Relaxed crystal structures

CrOsO4 (P-421m), relaxed in r2SCAN+U:
{"group": "P-42_1m", "cell": {"a": 4.555, "c": 6.016}, "sites": [["Cr", "2c", 0, 0.5, 0.1199], ["Os", "2c", 0, 0.5, 0.6299], ["O", "4e", 0.3033, 0.8033, 0.1294], ["O", "4e", 0.305, 0.805, 0.6216]]}
